Relaxed structures: P42/nmc HfO2(100) on Ia-3 In2O3(110)

4 cells of HfO2(100) on 1 of In2O3(110), with [021] along [1-1-1]; the film is strained by +0.7% and −1.5% in the plane and +0.0% along its normal. The learned potential PET-MAD placed the film on the substrate, for up to three pairs of terminations. DFT then relaxed up to 6 Å on each side of the interface, with the rest of the substrate held and the rest of the film rigid, and the same atoms of each slab alone.

The strained slab of P42/nmc HfO2(100) alone (44 Hf and 88 O atoms), relaxed in r2SCAN+rVV10:
132
Lattice="8.7904 0 0 -2.9301 8.2877 0 0 0 32" pbc="T T F"
O 0.988 1.396 6.973
O 5.456 1.498 7.021
O 6.848 3.47 6.973
O 2.525 3.571 7.022
O 3.918 5.541 6.973
O -0.405 5.642 7.023
O 0.987 7.613 6.972
O 5.455 7.715 7.022
Hf 7.661 1.511 7.287
Hf 4.731 3.583 7.287
Hf 1.8 5.654 7.288
Hf -1.129 7.727 7.288
Hf 4.702 0.435 8.58
Hf 1.772 2.506 8.58
Hf -1.158 4.578 8.581
Hf 4.702 6.65 8.58
O 2.559 0.512 8.828
O 6.934 0.483 8.837
O -0.37 2.584 8.826
O 4.005 2.555 8.837
O 1.075 4.627 8.838
O 5.489 4.656 8.827
O -1.856 6.699 8.837
O 2.559 6.728 8.827
O 5.068 0.95 10.606
O 2.138 3.021 10.606
O -0.792 5.094 10.606
O 5.067 7.166 10.606
O 0.664 0.942 10.749
Hf 7.439 1.201 10.747
O 6.525 3.014 10.748
Hf 4.509 3.272 10.747
O 3.594 5.085 10.749
Hf 1.579 5.345 10.747
O 0.664 7.157 10.749
Hf -1.351 7.417 10.747
Hf 4.48 0.121 12.435
O 2.417 0.312 12.435
O 6.811 0.309 12.435
Hf 1.55 2.193 12.435
O -0.513 2.384 12.435
O 3.881 2.381 12.435
Hf -1.381 4.265 12.435
O 0.951 4.453 12.435
O 5.347 4.456 12.435
Hf 4.48 6.337 12.435
O -1.979 6.524 12.435
O 2.417 6.528 12.435
O 0.687 0.968 14.217
O 5.087 0.97 14.217
Hf 7.414 1.16 14.218
O 2.157 3.042 14.217
O 6.547 3.04 14.217
Hf 4.484 3.232 14.218
O -0.773 5.113 14.217
O 3.617 5.112 14.217
Hf 1.553 5.304 14.218
O 0.687 7.184 14.217
O 5.087 7.185 14.217
Hf -1.377 7.376 14.218
Hf 4.48 0.121 16
O 2.417 0.312 15.999
O 6.811 0.309 16
Hf 1.55 2.193 16
O -0.513 2.384 15.999
O 3.881 2.381 16
Hf -1.381 4.265 16
O 0.951 4.453 16
O 5.347 4.456 15.999
Hf 4.48 6.337 16
O -1.979 6.524 16
O 2.417 6.528 15.999
O 0.687 0.968 17.782
O 5.087 0.97 17.782
Hf 7.414 1.16 17.782
O 2.157 3.042 17.782
O 6.547 3.04 17.782
Hf 4.484 3.232 17.782
O -0.773 5.113 17.782
O 3.617 5.112 17.782
Hf 1.553 5.304 17.782
O 0.687 7.184 17.782
O 5.087 7.185 17.782
Hf -1.377 7.376 17.782
Hf 4.48 0.121 19.564
O 2.417 0.312 19.564
O 6.811 0.309 19.564
Hf 1.55 2.193 19.564
O -0.513 2.384 19.564
O 3.881 2.381 19.564
Hf -1.381 4.265 19.564
O 0.951 4.453 19.564
O 5.347 4.456 19.564
Hf 4.48 6.337 19.564
O -1.979 6.524 19.564
O 2.417 6.528 19.564
O 0.66 0.936 21.248
Hf 7.437 1.2 21.248
O 6.52 3.008 21.248
Hf 4.506 3.272 21.248
O 3.59 5.08 21.248
Hf 1.576 5.344 21.248
O 0.66 7.152 21.248
Hf -1.354 7.416 21.248
O 5.065 0.94 21.398
O 2.134 3.012 21.398
O -0.796 5.084 21.398
O 5.065 7.156 21.398
O 2.566 0.52 23.188
O 6.943 0.491 23.163
O -0.364 2.592 23.188
O 4.013 2.563 23.163
O 1.083 4.635 23.163
O 5.497 4.664 23.188
O -1.848 6.707 23.163
O 2.567 6.736 23.188
Hf 4.706 0.437 23.429
Hf 1.776 2.509 23.429
Hf -1.154 4.581 23.429
Hf 4.706 6.653 23.429
Hf 7.662 1.513 24.724
Hf 4.732 3.585 24.724
Hf 1.802 5.657 24.724
Hf -1.128 7.729 24.724
O 0.988 1.395 25.046
O 5.457 1.498 24.986
O 6.849 3.467 25.046
O 2.527 3.57 24.986
O 3.918 5.539 25.046
O -0.403 5.642 24.986
O 0.988 7.611 25.046
O 5.457 7.714 24.986

The interface (44 Hf, 48 In and 160 O atoms), relaxed in r2SCAN+rVV10:
252
Lattice="8.7904 0 0 -2.9301 8.2877 0 0 0 53.76" pbc="T T F"
O 7.971 2.082 7.02
O 5.238 4.043 6.962
O 3.271 1.745 7.192
O 2.665 6.654 7.191
In 1.256 2.319 7.26
In -1.455 4.167 7.382
In 1.458 8.286 7.374
O 0.714 4.318 7.474
O -2.014 6.248 7.494
In 4.649 6.015 7.551
In 4.574 2.972 8.703
O 5.415 0.959 8.947
O 0.418 7.234 8.888
O 0.979 1.196 8.984
In 7.533 1.316 9.038
In 1.666 5.467 8.964
O 3.728 4.884 9.193
O 4.901 7.501 9.187
O 6.699 3.355 9.269
In -1.678 7.342 9.284
O 3.621 2.295 10.543
O 0.862 4.142 10.483
In 4.191 0.141 10.62
O 6.532 5.861 10.787
In 4.378 6.213 10.847
In 1.471 2.06 10.881
O 2.234 6.554 10.883
O 8.112 1.843 11.115
In -1.255 3.996 11.097
O -0.832 8.263 11.168
In 1.661 5.041 12.388
O 5.007 0.755 12.469
O 3.887 4.938 12.529
O 5.007 7.531 12.465
In 4.199 2.83 12.629
In -1.662 6.974 12.629
O 6.29 3.239 12.729
O 1.973 2.9 12.789
O -0.429 5.159 12.793
In 7.129 1.175 12.87
O -0.69 8.175 14.1
O 1.973 6.181 14.164
In 4.199 6.355 14.183
In 4.395 0 14.423
O -0.429 2.224 14.36
In -1.465 4.144 14.423
O 6.29 6.064 14.487
O 6.55 0.113 14.747
In 1.661 1.933 14.664
O 3.887 2.107 14.683
In -1.269 7.113 15.977
O 6.29 3.129 16.054
O -0.429 5.049 16.118
O 3.887 5.387 16.058
In 7.522 1.314 16.218
In 1.661 5.458 16.218
O 1.973 3.35 16.317
O 0.853 0.757 16.381
O 0.853 7.533 16.377
In 4.199 3.247 16.458
O 3.783 8.286 17.689
In 7.129 4.283 17.771
O -2.24 6.439 17.752
O 3.62 1.735 17.948
In 1.465 2.072 18.012
In 4.395 6.216 18.012
O -0.69 2.408 18.076
O 5.007 4.146 18.335
O 2.24 5.992 18.271
In 1.661 8.149 18.253
In 7.522 0.897 19.566
O 2.077 3.387 19.643
O -0.853 4.899 19.646
O 0.957 0.794 19.706
In 4.199 2.83 19.806
In -1.662 6.974 19.806
O 0.429 7.383 19.906
O 5.431 1.015 19.97
In 1.269 5.319 20.047
O 4.903 7.044 19.966
O 7.833 2.037 21.341
O 5.17 4.031 21.277
In 1.269 2.211 21.36
O 2.501 6.368 21.537
In 4.395 0 21.601
In -1.465 4.144 21.601
O 3.36 1.92 21.664
In 4.592 6.077 21.841
O 0.69 4.257 21.924
O -1.973 6.25 21.86
In 4.601 2.971 23.135
O 0.966 1.225 23.205
O 0.429 7.279 23.232
O 5.432 0.899 23.29
In 7.519 1.296 23.365
In 1.66 5.467 23.414
O 6.717 3.382 23.534
O 4.891 7.484 23.501
O 3.781 4.899 23.568
In -1.669 7.382 23.622
O 3.66 2.291 24.906
O 0.849 4.161 24.886
In 4.216 0.135 24.955
In 1.48 2.102 25.108
O 6.531 5.901 25.103
In 4.364 6.205 25.219
O 2.212 6.544 25.283
O 8.117 1.797 25.384
In -1.256 4.025 25.376
O 2.093 0.034 25.476
O 4.938 0.73 26.898
In 4.25 2.906 26.904
In 1.609 5.037 26.897
O 3.818 4.97 26.949
In -1.614 7.086 26.924
O 4.979 7.413 26.912
O 1.952 2.809 27.037
O 6.364 3.213 26.995
In 7.101 1.095 27.092
O -0.519 5.194 27.108
O 2.289 0.137 28.543
O 2.144 6.419 28.513
O -0.551 2.125 28.609
O 3.801 2.222 28.847
Hf -1.44 4.132 28.794
Hf 4.363 6.196 28.774
O -2.217 6.364 28.754
Hf 4.399 0.083 28.913
O 6.578 0.104 28.968
Hf 1.547 2.14 28.956
O 0.843 4.155 29.015
O 5.307 4.38 29.115
O 3.449 5.155 30.496
Hf -1.518 7.223 30.518
O 0.62 7.177 30.532
O 0.674 0.917 30.565
Hf 7.387 1.032 30.593
O 6.629 2.916 30.578
Hf 4.455 3.186 30.595
O -0.912 5.129 30.578
Hf 1.426 5.268 30.571
O 5.073 7.094 30.602
O 4.976 0.982 30.667
O 2.25 2.926 30.7
O 5.291 4.409 32.304
Hf 4.409 0.093 32.434
O 2.369 0.249 32.416
O 6.795 0.244 32.387
Hf 1.532 2.115 32.44
O -0.524 2.328 32.441
Hf -1.41 4.206 32.385
O 0.868 4.431 32.362
Hf 4.421 6.302 32.397
O -2.02 6.484 32.399
O 2.361 6.498 32.421
O 3.869 2.321 32.464
O 0.644 0.921 34.187
O 5.042 0.924 34.187
Hf 7.372 1.112 34.187
O 2.112 2.995 34.187
O 6.504 2.993 34.187
Hf 4.442 3.184 34.187
O -0.818 5.067 34.187
O 3.574 5.065 34.187
Hf 1.512 5.256 34.187
O 0.644 7.137 34.187
O 5.042 7.139 34.187
Hf -1.418 7.328 34.187
Hf 4.441 0.072 35.969
O 2.379 0.262 35.969
O 6.775 0.257 35.969
Hf 1.51 2.143 35.969
O -0.551 2.334 35.969
O 3.845 2.329 35.969
Hf -1.42 4.215 35.969
O 0.914 4.401 35.969
O 5.309 4.405 35.969
Hf 4.441 6.287 35.969
O -2.016 6.473 35.969
O 2.379 6.477 35.969
O 0.644 0.921 37.751
O 5.042 0.924 37.751
Hf 7.372 1.112 37.752
O 2.112 2.995 37.751
O 6.504 2.993 37.751
Hf 4.442 3.184 37.752
O -0.818 5.067 37.751
O 3.574 5.065 37.751
Hf 1.512 5.256 37.752
O 0.644 7.137 37.751
O 5.042 7.139 37.751
Hf -1.418 7.328 37.752
Hf 4.441 0.072 39.534
O 2.379 0.262 39.533
O 6.775 0.257 39.534
Hf 1.51 2.143 39.534
O -0.551 2.334 39.533
O 3.845 2.329 39.534
Hf -1.42 4.215 39.534
O 0.914 4.401 39.534
O 5.309 4.405 39.533
Hf 4.441 6.287 39.534
O -2.016 6.473 39.534
O 2.379 6.477 39.533
O 0.644 0.921 41.316
O 5.042 0.924 41.316
Hf 7.372 1.112 41.316
O 2.112 2.995 41.316
O 6.504 2.993 41.316
Hf 4.442 3.184 41.316
O -0.818 5.067 41.316
O 3.574 5.065 41.316
Hf 1.512 5.256 41.316
O 0.644 7.137 41.316
O 5.042 7.139 41.316
Hf -1.418 7.328 41.316
Hf 4.41 0.037 42.999
O 2.4 0.298 43
Hf 1.48 2.109 42.999
O -0.53 2.37 43
Hf -1.45 4.181 42.999
O 5.33 4.442 43
Hf 4.41 6.252 42.999
O 2.4 6.514 43
O 6.795 0.288 43.15
O 3.865 2.36 43.15
O 0.935 4.432 43.15
O -1.995 6.504 43.15
O 0.498 0.711 44.94
O 4.914 0.738 44.915
O 1.984 2.81 44.915
O 6.358 2.783 44.94
O -0.946 4.882 44.915
O 3.428 4.855 44.94
O 0.498 6.927 44.94
O 4.914 6.954 44.915
Hf 7.15 0.794 45.181
Hf 4.22 2.865 45.181
Hf 1.289 4.937 45.181
Hf -1.641 7.009 45.181
Hf 1.26 1.792 46.476
Hf 7.121 3.864 46.476
Hf 4.19 5.936 46.476
Hf 1.26 8.007 46.476
O 3.47 1.804 46.738
O 0.539 3.876 46.738
O 6.4 5.947 46.738
O 3.47 8.019 46.738
O 7.937 1.907 46.798
O 5.007 3.979 46.798
O 2.077 6.051 46.798
O -0.853 8.123 46.798
